Relaxed point defects in Sr2YTaO6 (I4/m)

Each is one defect in a periodic cell, named by the atoms that it adds and removes. Nearby atoms may have rearranged, and its site needn't be the most stable one. Unless it was free, the lattice is the bulk crystal's, which may come from another functional.

Sr in place of one O atom (O35Sr13Ta6Y6, charge +4), loosely relaxed in r2SCAN:
60
Lattice="2.8983 -8.6948 -4.2051 8.6948 -2.8983 4.2051 -2.8983 -8.6948 4.2051" pbc="T T T"
O 3.079 -8.35 -2.133
Sr 5.748 -8.691 -2.025
Sr 2.937 -11.586 -1.946
Sr 2.651 -5.515 -1.529
O 1.319 -9.784 -0.367
O 4.891 -13.517 -0.112
O 7.849 -12.697 -0.059
Sr 0.551 -15.142 0.036
Ta 3.266 -14.347 0.016
Y 0.079 -11.571 0.017
Y 5.923 -11.519 0.027
O 4.029 -10.296 -0.016
O 9.872 -10.333 0.021
Ta 2.9 -8.652 -0.048
O 1.977 -12.842 0.106
O 7.089 -9.682 0.121
O 4.522 -7.526 0.111
O 1.739 -7.031 0.134
O 4.054 -4.444 0.117
O 1.321 -4.033 0.134
O 2.671 -14.685 1.843
O 2.735 -8.779 1.918
O 8.574 -14.588 1.962
Sr -0.065 -8.73 1.969
O 8.819 -8.564 2.022
Sr 3.151 -5.826 1.961
O 2.9 -2.679 2.03
Sr 8.659 -11.413 2.13
Sr 5.756 -8.66 2.062
Sr 8.711 -5.971 2.069
O 5.823 -17.399 2.193
Sr 6.045 -14.402 2.237
O 5.884 -11.767 2.24
Sr 2.953 -11.402 2.225
O 5.815 -5.768 2.174
O -0.012 -11.603 2.257
O -0.452 -5.902 2.439
O 4.626 -9.945 3.981
O 4.876 -15.641 4.134
Y 2.964 -14.456 4.144
O 7.462 -10.509 4.135
Y 2.743 -8.619 4.127
O 6.723 -7.556 4.051
O 0.81 -7.523 4.136
Ta 5.838 -17.366 4.199
O 7.648 -16.4 4.172
Ta 5.806 -11.568 4.227
O 1.678 -10.493 4.203
O -1.075 -9.801 4.154
O 4.088 -6.846 4.166
Ta 5.765 -5.783 4.155
Y 8.466 -3.31 4.175
O 4.146 -12.617 4.255
Ta -0.008 -11.466 4.261
Y 8.572 -8.648 4.34
O 7.628 -5.132 4.31
O 6.9 -13.226 4.426
Sr 5.436 -8.528 5.791
Sr 2.848 -11.508 6.175
O 5.832 -11.228 6.281

Sr in place of one O atom (O35Sr13Ta6Y6, charge -2), loosely relaxed in r2SCAN:
60
Lattice="2.8983 -8.6948 -4.2051 8.6948 -2.8983 4.2051 -2.8983 -8.6948 4.2051" pbc="T T T"
Sr 5.815 -8.71 -2.086
Sr 2.799 -5.819 -2.06
Sr 3.567 -11.942 -1.678
Ta 2.877 -8.75 -0.285
O 9.758 -10.3 -0.212
O 3.902 -4.583 -0.198
O 4.661 -13.451 -0.11
O 4.59 -7.626 -0.132
Y 0.063 -17.365 0.023
O 1.189 -9.788 0.002
O 1.752 -7.022 0.028
Y -0.012 -5.663 0.046
Ta 2.91 -14.531 0.063
Y 5.956 -11.622 0.105
O 1.189 -15.456 0.151
O 1.939 -12.763 0.16
O 4.083 -10.384 0.163
O 7.077 -9.726 0.239
O 1.227 -3.841 0.165
O 7.798 -12.766 0.442
Sr 10.179 -13.281 1.831
O 8.494 -14.99 1.953
O 3.2 -14.518 2.005
Sr 5.511 -8.756 1.986
Sr 0.074 -8.704 1.985
O 2.949 -8.694 1.992
O 8.92 -8.604 2.022
Sr 2.896 -6.004 1.979
O 3.126 -2.833 2.042
Sr 5.88 -14.503 2.085
Sr 2.963 -11.517 2.115
Sr 8.448 -11.005 2.146
O 5.327 -5.573 2.137
O 5.59 -17.154 2.229
O -0.117 -11.494 2.212
Sr 5.832 -3.036 2.193
O 5.722 -11.477 2.295
O -0.132 -5.725 2.254
O 7.38 -4.65 3.677
O 6.778 -7.472 3.846
O 6.851 -13.254 4.137
O 0.965 -7.533 4.086
O 3.917 -6.774 4.121
Ta 5.695 -5.889 4.104
Ta 5.826 -17.302 4.187
O 7.535 -16.391 4.204
Y 2.888 -14.465 4.2
Y 8.681 -14.541 4.198
Ta 0.063 -11.533 4.189
O 1.801 -10.62 4.163
O 7.445 -10.416 4.241
O -0.893 -9.817 4.192
Y 2.862 -8.69 4.2
Ta 5.798 -11.565 4.289
O 4.782 -15.622 4.382
O 4.119 -12.599 4.354
O 4.732 -9.876 4.38
O 6.068 -11.581 6.234
Sr 5.912 -14.468 6.306
Sr 5.848 -8.733 6.354

Sr in place of one O atom (O35Sr13Ta6Y6, charge +3, atomic moments summing to 0.5 μB), loosely relaxed in r2SCAN:
60
Lattice="2.8983 -8.6948 -4.2051 8.6948 -2.8983 4.2051 -2.8983 -8.6948 4.2051" pbc="T T T"
O 3.006 -8.471 -2.083
Sr 5.71 -8.715 -2.029
Sr 2.933 -11.698 -1.91
Sr 2.659 -5.531 -1.599
O 4.893 -13.487 -0.32
O 1.274 -9.768 -0.256
Sr 0.591 -15.157 -0.098
O 7.88 -12.694 -0.023
Y 0.079 -11.58 0.025
Y 5.904 -11.563 0.025
O 9.87 -10.351 0.039
O 4.028 -10.3 0.009
Ta 2.897 -8.662 -0.039
O 7.093 -9.705 0.076
O 1.748 -7.018 0.098
O 4.061 -4.426 0.069
O 1.328 -4.019 0.137
Ta 3.277 -14.299 0.247
O 1.997 -12.796 0.212
O 4.52 -7.539 0.16
Y -0.098 -5.742 0.181
O 2.206 -14.895 1.832
O 2.696 -8.745 1.943
Sr 3.134 -5.836 1.935
O 8.664 -14.603 1.95
Sr -0.039 -8.724 2
Sr 5.79 -8.685 2.036
O 8.791 -8.569 2.003
Sr 8.68 -5.979 2.035
O 2.949 -2.662 2.02
O 5.834 -5.72 2.143
O 5.871 -17.431 2.181
Sr 6.091 -14.366 2.214
Sr 2.97 -11.365 2.237
Sr 8.677 -11.395 2.169
O 5.95 -11.717 2.254
O -0.048 -11.562 2.253
O -0.4 -5.777 2.47
Y 2.947 -14.455 4.027
O 4.634 -9.942 3.969
O 6.744 -7.561 4
O 4.854 -15.659 4.082
Y 2.743 -8.595 4.138
Ta 5.797 -5.777 4.113
Ta 5.841 -17.383 4.184
O 7.651 -16.408 4.157
Ta 5.812 -11.564 4.243
O 1.673 -10.466 4.187
O 7.478 -10.498 4.2
O -1.063 -9.771 4.171
O 4.122 -6.841 4.162
Y 8.465 -3.322 4.209
O 4.159 -12.615 4.288
Ta -0.013 -11.463 4.258
O 0.844 -7.461 4.25
O 7.669 -5.164 4.281
O 6.895 -13.233 4.407
Sr 5.447 -8.498 5.741
Sr 2.835 -11.516 6.17
O 5.838 -11.225 6.299

Sr in place of one O atom (O35Sr13Ta6Y6, charge -1, atomic moments summing to 0.7 μB), loosely relaxed in r2SCAN:
60
Lattice="2.8983 -8.6948 -4.2051 8.6948 -2.8983 4.2051 -2.8983 -8.6948 4.2051" pbc="T T T"
Sr 2.792 -5.798 -2.058
Sr 3.589 -11.96 -1.639
O 9.771 -10.29 -0.19
Ta 2.904 -8.728 -0.198
O 4.552 -7.64 -0.213
O 3.886 -4.594 -0.181
O 4.67 -13.458 -0.088
O 1.185 -9.756 -0.121
Y 0 -11.648 -0.001
O 1.744 -7.01 0.035
Y -0.02 -5.649 0.049
Ta 2.91 -14.532 0.077
O 1.944 -12.755 0.148
Y 5.978 -11.632 0.121
O 1.191 -15.449 0.176
O 4.103 -10.391 0.203
O 7.082 -9.726 0.246
O 1.212 -3.817 0.191
O 7.821 -12.779 0.444
Sr 10.182 -13.319 1.742
O 8.494 -14.964 1.971
O 3.192 -14.465 2.01
Sr 5.518 -8.796 2.017
Sr 0.067 -8.676 1.967
O 2.881 -8.706 1.977
O 8.911 -8.59 2.025
Sr 2.849 -5.97 1.993
O 3.121 -2.833 2.049
Sr 2.954 -17.443 2.098
Sr 5.886 -14.508 2.103
Sr 2.985 -11.562 2.139
O 5.292 -5.604 2.108
O 5.593 -17.192 2.236
O -0.091 -11.525 2.21
Sr 8.479 -11.001 2.174
Sr 5.849 -3.024 2.193
O 5.75 -11.509 2.303
O -0.109 -5.727 2.265
O 7.377 -4.631 3.617
O 6.761 -7.474 3.865
Ta 5.647 -5.909 4.046
O 0.949 -7.538 4.113
O 3.889 -6.799 4.121
Ta 5.821 -17.305 4.192
O 7.52 -16.362 4.22
Y 2.888 -14.466 4.197
O 6.874 -13.239 4.176
Ta 0.065 -11.544 4.194
O 1.797 -10.639 4.189
O 7.443 -10.396 4.23
O -0.892 -9.82 4.173
Y -2.821 -8.659 4.201
Y 2.846 -8.702 4.198
Ta 5.804 -11.559 4.286
O 4.725 -9.875 4.337
O 4.769 -15.628 4.369
O 4.138 -12.611 4.364
O 6.077 -11.485 6.228
Sr 5.928 -14.475 6.291
Sr 5.836 -8.729 6.347

Y in place of one O atom (O35Sr12Ta6Y7, charge +1, atomic moments summing to 1.6 μB), loosely relaxed in r2SCAN:
60
Lattice="2.8983 -8.6948 -4.2051 8.6948 -2.8983 4.2051 -2.8983 -8.6948 4.2051" pbc="T T T"
Sr 5.758 -8.815 -2.132
Sr 2.771 -5.705 -1.985
Y 1.996 -10.339 -1.667
O 1.846 -12.748 -0.353
O 4.588 -13.492 -0.286
O 7.584 -12.828 -0.261
O 3.845 -10.415 -0.264
O 1.309 -4.039 -0.252
O 4.677 -7.613 -0.187
O 9.682 -10.361 -0.123
Ta 2.848 -14.51 0.047
Y 5.698 -11.561 -0.033
Ta 2.946 -8.459 0.057
O 6.959 -9.756 0.167
O 3.995 -4.573 0.2
O 1.163 -15.448 0.301
O 1.942 -6.823 0.282
O 1.266 -9.759 0.353
Sr 8.286 -11.346 1.775
Sr 2.825 -11.437 1.937
O 8.689 -8.625 1.945
O 2.91 -2.779 1.91
O 3.033 -14.098 1.953
O 8.524 -14.009 2.038
Sr 0.609 -3.753 1.985
Sr 5.766 -14.387 2.113
O 3.248 -8.652 2.059
Sr -0.073 -8.624 2.081
O 5.516 -17.523 2.196
O 0.245 -11.87 2.162
O 5.641 -11.763 2.217
Sr 5.806 -8.618 2.171
O -0.192 -6.067 2.21
Sr 3.221 -5.855 2.216
Sr 8.581 -5.814 2.172
O 5.874 -5.986 2.285
O 7.462 -16.361 4.041
O 7.472 -10.592 3.964
O 1.712 -10.52 4.044
O -1.052 -9.953 4.001
Ta 5.761 -17.346 4.131
O 4.788 -15.63 4.129
Ta 0.066 -11.581 4.093
Y 8.676 -8.821 4.136
Y 8.689 -20.191 4.203
Y 2.939 -14.417 4.17
Y 2.905 -8.671 4.22
Y 8.579 -14.486 4.262
Ta 5.747 -11.568 4.255
O 4.806 -9.84 4.258
O 0.983 -7.474 4.283
Ta 5.813 -5.757 4.284
O 6.763 -13.284 4.44
O 6.935 -7.397 4.418
O 7.523 -4.706 4.379
O 4.09 -12.565 4.468
O 4.182 -6.842 4.458
O 5.992 -11.324 6.224
Sr 2.756 -11.483 6.251
Sr 5.88 -8.718 6.343

Y in place of one O atom (O35Sr12Ta6Y7, charge +3), loosely relaxed in r2SCAN:
60
Lattice="2.8983 -8.6948 -4.2051 8.6948 -2.8983 4.2051 -2.8983 -8.6948 4.2051" pbc="T T T"
Sr 2.889 -5.689 -1.971
Y 1.874 -10.484 -1.574
O 3.802 -10.348 -0.466
O 1.831 -12.682 -0.404
O 4.559 -13.435 -0.276
O 4.618 -7.575 -0.329
O 1.357 -4.093 -0.284
O 7.593 -12.811 -0.208
Ta 2.856 -14.497 0.011
Y 5.683 -11.515 -0.04
O 9.655 -10.394 -0.043
O 6.938 -9.735 0.116
Ta 3.002 -8.436 0.113
O 4.032 -4.567 0.128
O 1.179 -15.473 0.24
O 1.181 -9.677 0.234
O 1.994 -6.863 0.264
Sr 8.3 -11.363 1.82
O 2.978 -14.121 1.928
Sr 0.632 -3.748 1.903
O 2.942 -2.903 1.926
Sr 2.958 -17.5 2.031
Sr 5.734 -14.368 2.044
Sr 2.838 -11.502 2.026
O 3.272 -8.879 1.984
O 8.564 -8.657 1.966
O 8.477 -14.112 2.08
Sr -0.134 -8.654 2.105
O 5.629 -17.502 2.196
O 0.257 -11.757 2.177
O 5.682 -11.698 2.199
Sr 5.886 -8.636 2.242
O -0.162 -6.052 2.191
Sr 8.58 -5.86 2.21
Sr 3.255 -5.682 2.226
O 5.931 -5.895 2.284
O 7.469 -10.61 4.027
O 4.809 -15.633 4.096
Ta 0.091 -11.582 4.117
O 1.692 -10.478 4.12
O -1.096 -9.972 4.148
Y 8.691 -8.845 4.135
Y 8.667 -20.192 4.207
Ta 5.76 -17.359 4.153
O 7.491 -16.433 4.209
Y 2.988 -14.407 4.155
Ta 5.724 -11.561 4.244
Y 2.931 -8.664 4.207
Y 8.453 -14.526 4.314
O 4.018 -12.488 4.289
O 4.839 -9.801 4.275
O 1.027 -7.435 4.271
O 4.189 -6.825 4.345
Ta 5.809 -5.75 4.28
O 6.963 -7.373 4.404
O 6.694 -13.289 4.459
O 7.532 -4.707 4.574
Sr 2.829 -11.476 6.259
O 5.852 -11.402 6.252
Sr 5.868 -8.692 6.359

Y in place of one O atom (O35Sr12Ta6Y7, charge -1, atomic moments summing to 1.5 μB), loosely relaxed in r2SCAN:
60
Lattice="2.8983 -8.6948 -4.2051 8.6948 -2.8983 4.2051 -2.8983 -8.6948 4.2051" pbc="T T T"
Sr 5.751 -8.659 -2.06
Sr 2.761 -5.717 -2.07
Y 1.855 -10.239 -1.867
O 3.829 -10.386 -0.51
O 9.696 -10.302 -0.289
O 4.593 -13.483 -0.168
O 4.007 -4.552 -0.235
O 1.282 -4.008 -0.106
Y -0.021 -17.281 0.029
Y 5.713 -11.507 -0.001
Ta 2.908 -8.529 0.032
Ta 2.877 -14.574 0.056
O 1.886 -12.823 0.108
O 7.54 -12.816 0.125
O 6.999 -9.72 0.069
O 4.725 -7.656 0.101
O 1.152 -15.458 0.172
O 1.195 -9.682 0.241
O 1.955 -6.876 0.265
Sr 8.251 -11.183 1.885
O 3.207 -14.647 1.986
O 8.662 -14.632 2.021
Sr 5.849 -14.483 2.007
O 3.236 -9.024 2.02
O 8.827 -8.762 1.97
O 3.055 -3.098 1.971
Sr 2.849 -11.524 2.104
Sr -0.118 -8.691 2.083
Sr 3.201 -5.739 2.114
Sr 5.758 -2.949 2.093
O 5.563 -17.08 2.196
O -0.105 -11.429 2.212
O 5.557 -11.388 2.197
Sr 5.732 -8.633 2.192
O -0.245 -5.904 2.214
Sr 8.68 -5.715 2.199
O 5.743 -5.573 2.2
Sr 0.62 -3.643 2.158
O 6.784 -13.249 4.007
O 0.979 -7.564 4.032
Ta 5.803 -17.287 4.147
O 7.435 -10.521 4.124
O 6.908 -7.42 4.097
O 4.131 -6.873 4.112
O 7.52 -16.35 4.178
Y 2.955 -14.474 4.185
Y 8.644 -14.446 4.245
O 4.035 -12.545 4.216
Ta 5.736 -11.577 4.243
Ta 0.042 -11.546 4.158
O 1.743 -10.569 4.227
Y 8.695 -8.755 4.167
Y 2.898 -8.691 4.193
Ta 5.822 -5.763 4.236
O 7.481 -4.644 4.213
O -1.015 -9.896 4.319
O 4.827 -15.604 4.422
O 4.771 -9.868 4.533
O 5.97 -11.8 6.209
Sr 5.863 -8.573 6.354

Y in place of one O atom (O35Sr12Ta6Y7, charge -3), loosely relaxed in r2SCAN:
60
Lattice="2.8983 -8.6948 -4.2051 8.6948 -2.8983 4.2051 -2.8983 -8.6948 4.2051" pbc="T T T"
Sr 2.822 -5.806 -1.958
Sr 3.379 -11.902 -1.767
O 4.617 -13.456 -0.279
O 9.703 -10.342 -0.251
O 4.586 -7.62 -0.275
Ta 2.866 -8.757 -0.193
Y 0.02 -17.322 -0.008
O 7.628 -12.792 -0.018
Y 0 -11.629 0.033
Y 0.014 -5.775 0.029
Ta 2.895 -14.507 0.066
O 1.926 -12.784 0.132
Y 5.826 -11.569 0.053
O 1.84 -6.972 0.143
O 3.977 -4.577 0.071
O 4.024 -10.395 0.224
O 1.22 -9.803 0.235
O 1.24 -3.923 0.19
O 7.011 -9.679 0.252
O 1.241 -15.497 0.364
Sr 8.393 -11.059 1.815
Sr 2.862 -17.418 2.029
O 8.506 -14.725 2.032
O 3.272 -14.31 2.003
Y 10.164 -13.029 2.017
Sr 0.033 -8.573 2.006
O 3.04 -8.566 2.01
O 8.918 -8.564 2.007
O 3.01 -2.655 2.004
Sr 5.887 -14.46 2.092
Sr 2.957 -11.562 2.123
Sr 5.58 -8.589 2.074
Sr 3.044 -5.944 2.077
Sr 8.741 -5.87 2.148
Sr 5.719 -2.955 2.121
O 5.542 -17.34 2.19
O -0.104 -11.845 2.242
O 5.606 -5.972 2.159
O 5.729 -11.821 2.267
O -0.282 -5.875 2.253
O 7.424 -4.617 3.793
O 7.485 -10.509 4.008
O -0.96 -9.866 3.995
Ta 5.837 -17.315 4.147
O 7.56 -16.433 4.11
O 1.743 -10.598 4.077
O 6.832 -7.511 4.102
O 4.851 -15.594 4.25
Y 2.943 -14.49 4.194
Ta 0.02 -11.555 4.175
O 4.747 -9.896 4.182
Y 2.876 -8.683 4.174
O 0.984 -7.518 4.151
Ta 5.822 -5.808 4.229
Ta 5.824 -11.591 4.273
O 4.045 -6.844 4.261
O 6.832 -13.289 4.385
O 4.133 -12.597 4.481
O 6.096 -11.26 6.197
Sr 5.811 -8.659 6.231

Y in place of one O atom (O35Sr12Ta6Y7, charge +2, atomic moments summing to 0.8 μB), loosely relaxed in r2SCAN:
60
Lattice="2.8983 -8.6948 -4.2051 8.6948 -2.8983 4.2051 -2.8983 -8.6948 4.2051" pbc="T T T"
Sr 5.772 -8.818 -2.126
Sr 2.783 -5.7 -2.006
Y 1.949 -10.398 -1.624
O 1.855 -12.712 -0.387
O 3.83 -10.352 -0.389
O 4.573 -13.458 -0.291
O 1.326 -4.069 -0.261
O 7.567 -12.823 -0.24
O 4.682 -7.624 -0.15
O 9.691 -10.369 -0.077
Ta 2.856 -14.5 0.033
Y 5.689 -11.542 -0.039
Ta 2.962 -8.454 0.128
O 6.959 -9.763 0.177
O 1.959 -6.863 0.209
O 4 -4.587 0.194
O 1.17 -15.446 0.269
O 1.25 -9.755 0.355
Sr 8.294 -11.342 1.78
O 3.016 -14.108 1.943
O 8.677 -8.634 1.947
Sr 0.617 -3.74 1.939
O 2.921 -2.807 1.909
Sr 2.823 -11.465 1.966
Sr 5.76 -14.366 2.108
O 8.508 -14.006 2.059
O 3.251 -8.743 2.052
Sr -0.099 -8.63 2.091
O 5.519 -17.557 2.204
O 0.261 -11.884 2.166
O 5.647 -11.739 2.204
Sr 5.835 -8.606 2.188
O -0.155 -6.06 2.192
Sr 3.228 -5.798 2.233
Sr 8.578 -5.82 2.188
O 5.882 -5.944 2.295
O 7.48 -10.601 3.965
O -1.067 -9.977 4.012
Ta 5.762 -17.348 4.136
O 7.464 -16.374 4.05
O 4.789 -15.639 4.125
Ta 0.082 -11.592 4.094
O 1.71 -10.519 4.052
Y 8.665 -8.821 4.132
Y 8.697 -20.197 4.181
Y 2.948 -14.415 4.167
Ta 5.739 -11.558 4.244
Y 2.906 -8.674 4.239
Y 8.54 -14.49 4.287
O 4.82 -9.82 4.259
O 1 -7.456 4.277
Ta 5.806 -5.749 4.29
O 4.071 -12.542 4.414
O 6.945 -7.379 4.411
O 4.183 -6.84 4.447
O 7.509 -4.686 4.443
O 6.742 -13.281 4.454
O 5.964 -11.329 6.22
Sr 2.772 -11.493 6.26
Sr 5.883 -8.709 6.343

Y in place of one O atom (O35Sr12Ta6Y7, charge +4, atomic moments summing to 0.5 μB), loosely relaxed in r2SCAN:
60
Lattice="2.8983 -8.6948 -4.2051 8.6948 -2.8983 4.2051 -2.8983 -8.6948 4.2051" pbc="T T T"
Sr 2.918 -5.68 -1.943
Y 1.81 -10.618 -1.585
O 3.791 -10.271 -0.561
O 1.816 -12.635 -0.482
O 4.565 -7.57 -0.399
O 4.548 -13.421 -0.285
O 1.391 -4.098 -0.312
O 7.572 -12.805 -0.197
Ta 2.869 -14.518 0.005
Y 5.688 -11.517 -0.048
O 9.654 -10.415 0.019
O 6.926 -9.734 0.126
O 1.217 -9.593 0.149
O 4.049 -4.555 0.128
Ta 3.007 -8.504 0.156
O 1.983 -6.913 0.17
O 1.184 -15.477 0.252
Sr 8.274 -11.382 1.84
O 2.969 -14.091 1.918
Sr 0.693 -3.756 1.877
O 2.969 -2.879 1.916
Sr 2.973 -17.513 2.042
O 3.337 -8.716 1.992
O 8.551 -8.659 1.982
Sr 5.727 -14.355 2.053
O 8.43 -14.116 2.093
Sr 2.875 -11.557 2.107
Sr -0.156 -8.668 2.088
O 5.64 -17.532 2.219
O 0.314 -11.732 2.164
O 5.666 -11.687 2.199
O -0.145 -6.061 2.198
Sr 8.559 -5.878 2.216
Sr 3.246 -5.715 2.209
Sr 5.921 -8.645 2.276
O 5.909 -5.898 2.287
O 7.458 -10.601 4.035
O 4.814 -15.646 4.106
Ta 0.108 -11.569 4.105
O 1.71 -10.462 4.096
O -1.098 -9.977 4.139
Y 8.691 -8.842 4.144
Y 8.669 -20.201 4.179
Ta 5.759 -17.378 4.177
O 7.495 -16.456 4.234
Y 2.98 -14.439 4.153
Y 8.411 -14.558 4.335
O 4.023 -12.512 4.288
Ta 5.716 -11.558 4.251
O 4.824 -9.806 4.265
Y 2.937 -8.655 4.253
O 1.034 -7.427 4.293
Ta 5.784 -5.748 4.27
O 6.971 -7.347 4.416
O 4.177 -6.817 4.362
O 6.705 -13.271 4.49
O 7.505 -4.688 4.598
Sr 2.825 -11.492 6.269
O 5.838 -11.379 6.256
Sr 5.874 -8.678 6.361

Y in place of one O atom (O35Sr12Ta6Y7, charge -2, atomic moments summing to 2.3 μB), loosely relaxed in r2SCAN:
60
Lattice="2.8983 -8.6948 -4.2051 8.6948 -2.8983 4.2051 -2.8983 -8.6948 4.2051" pbc="T T T"
Sr 5.84 -8.753 -2.113
Sr 2.804 -5.788 -2.015
Sr 3.519 -11.922 -1.78
Ta 2.874 -8.746 -0.298
O 4.584 -7.612 -0.25
O 4.673 -13.458 -0.174
O 9.731 -10.332 -0.08
O 3.939 -4.613 -0.065
Y -0.005 -11.656 0.015
O 1.143 -9.776 -0.027
O 1.765 -7.013 -0.002
Y 0.069 -17.352 0.073
Ta 2.928 -14.508 0.076
O 1.945 -12.771 0.116
Y 5.929 -11.619 0.068
O 4.086 -10.364 0.147
Y 0.002 -5.681 0.057
O 7.035 -9.68 0.248
O 1.286 -3.905 0.166
O 1.227 -15.471 0.262
O 7.79 -12.786 0.37
Y 9.908 -13.08 1.831
O 8.482 -14.89 2.007
O 3.25 -14.326 2.002
Sr 0.09 -8.658 1.981
Sr 5.478 -8.653 1.977
O 2.898 -8.636 1.961
O 8.89 -8.469 2.024
Sr 2.94 -5.987 1.968
O 3.152 -2.757 2.028
Sr 5.901 -14.421 2.082
Sr 3.002 -11.559 2.097
Sr 8.304 -10.864 2.079
O 5.472 -5.846 2.134
O 5.616 -17.363 2.211
O -0.08 -11.685 2.217
Sr 5.87 -2.981 2.229
O 5.741 -11.653 2.292
O -0.135 -5.815 2.263
O 7.366 -4.638 3.757
O 6.733 -7.604 3.978
O 1.8 -10.622 4.086
O -0.921 -9.864 4.105
Ta 5.751 -5.951 4.134
Ta 5.845 -17.299 4.172
O 7.566 -16.429 4.158
O 4.845 -15.589 4.239
Y 2.929 -14.476 4.177
Ta 0.093 -11.557 4.179
O 4.743 -9.87 4.221
Y 2.869 -8.691 4.174
O 0.968 -7.538 4.179
O 3.941 -6.787 4.16
O 6.842 -13.259 4.311
Ta 5.788 -11.569 4.311
O 7.449 -10.451 4.278
O 4.111 -12.592 4.428
Sr 5.894 -14.487 6.334
O 5.925 -11.424 6.268
Sr 5.88 -8.724 6.299

Ta in place of one O atom (O35Sr12Ta7Y6, charge +1, atomic moments summing to 1.5 μB), loosely relaxed in r2SCAN:
60
Lattice="2.8983 -8.6948 -4.2051 8.6948 -2.8983 4.2051 -2.8983 -8.6948 4.2051" pbc="T T T"
Ta 1.486 -10.134 -2.122
Sr 2.825 -5.681 -2.016
Sr 3.471 -12.098 -1.867
O 4.542 -7.644 -0.355
O 4.646 -13.475 -0.166
O 1.105 -9.686 -0.185
O 7.72 -12.764 -0.073
O 9.719 -10.285 -0.119
Ta 2.949 -8.684 -0.065
Y 0.015 -17.322 0.048
Y 0.007 -11.642 0.019
Y 5.846 -11.582 0.029
O 1.89 -6.996 0.018
Y 0.002 -5.77 0.041
O 3.977 -4.595 0.009
Ta 2.913 -14.549 0.084
O 1.905 -12.841 0.111
O 3.994 -10.37 0.122
O 1.305 -3.978 0.052
O 7.013 -9.661 0.152
O 1.224 -15.528 0.329
O 2.715 -8.833 1.936
Sr 3.001 -17.465 2.021
O 8.47 -14.504 1.97
O 3.238 -14.413 2.002
Sr 8.26 -10.986 1.958
Sr 0.024 -8.692 2.014
O 8.76 -8.537 2.009
Sr 2.968 -5.803 2.031
O 2.997 -2.788 2.003
Sr 5.822 -14.434 2.103
Sr 2.95 -11.582 2.146
O 5.67 -17.269 2.186
O 0.099 -11.627 2.213
Sr 5.738 -8.619 2.153
O 5.775 -5.917 2.18
Sr 8.706 -5.795 2.184
O 5.803 -11.726 2.253
O -0.134 -5.879 2.257
Ta 5.827 -17.275 4.145
O -0.996 -9.89 4.087
O 4.762 -9.867 4.15
O 4.041 -6.826 4.069
O 7.559 -16.381 4.16
O 4.86 -15.57 4.24
Y 2.943 -14.478 4.173
Ta 0.067 -11.548 4.183
O 1.764 -10.587 4.248
O 7.436 -10.487 4.22
Y 2.876 -8.696 4.154
O 0.981 -7.56 4.15
O 6.79 -7.495 4.23
Ta 5.717 -5.839 4.171
O 4.078 -12.585 4.295
Ta 5.779 -11.607 4.271
O 7.508 -4.794 4.265
O 6.842 -13.259 4.409
Sr 2.926 -11.558 6.309
O 5.74 -11.458 6.25
Sr 5.853 -8.753 6.305

Ta in place of one O atom (O35Sr12Ta7Y6, charge +3, atomic moments summing to 1.6 μB), loosely relaxed in r2SCAN:
60
Lattice="2.8983 -8.6948 -4.2051 8.6948 -2.8983 4.2051 -2.8983 -8.6948 4.2051" pbc="T T T"
Sr 2.757 -5.624 -2.05
Ta 1.92 -10.064 -1.767
O 3.728 -10.263 -0.81
O 4.525 -13.448 -0.256
O 9.694 -10.346 -0.175
O 1.313 -4.08 -0.193
O 7.533 -12.793 -0.15
Y 5.627 -11.504 -0.073
O 4.042 -4.554 -0.109
O 1.795 -12.911 -0.011
O 4.681 -7.667 -0.041
Ta 2.878 -14.587 0.069
O 1.231 -9.717 0.124
O 6.95 -9.736 0.086
Ta 2.971 -8.485 0.167
O 1.979 -6.899 0.346
O 1.26 -15.622 0.514
Sr 8.216 -11.278 1.776
O 2.927 -3.042 1.926
Sr 2.915 -17.383 2.008
O 3.252 -14.43 2
O 3.249 -9.087 1.969
O 8.746 -8.731 1.961
Sr 0.422 -3.716 2.013
Sr 5.78 -14.409 2.108
O 8.714 -13.913 2.06
Sr -0.108 -8.72 2.076
O 5.538 -17.327 2.183
Sr 2.789 -11.684 2.185
O 0.013 -11.567 2.172
O 5.575 -11.608 2.163
Sr 5.865 -8.666 2.239
O -0.316 -6.062 2.246
Sr 8.707 -5.762 2.161
Sr 3.222 -5.605 2.201
O 5.956 -5.698 2.318
O 7.422 -10.545 3.981
Ta 5.77 -17.323 4.131
O 7.492 -16.365 4.052
O 1.037 -7.539 4.072
Y 8.687 -20.174 4.172
Y 2.982 -14.463 4.201
Y 8.629 -14.504 4.224
Ta 0.016 -11.565 4.151
Ta 5.733 -11.591 4.206
O 1.682 -10.52 4.188
O -1.071 -9.928 4.199
Y 8.689 -8.819 4.167
Y 2.913 -8.69 4.193
O 4.838 -15.619 4.314
O 6.752 -13.278 4.257
O 4.032 -12.531 4.299
O 4.802 -9.836 4.329
Ta 5.827 -5.722 4.276
O 6.938 -7.363 4.374
O 4.239 -6.821 4.363
O 7.626 -4.699 4.607
O 5.936 -11.515 6.21
Sr 2.805 -11.506 6.261
Sr 5.835 -8.762 6.307
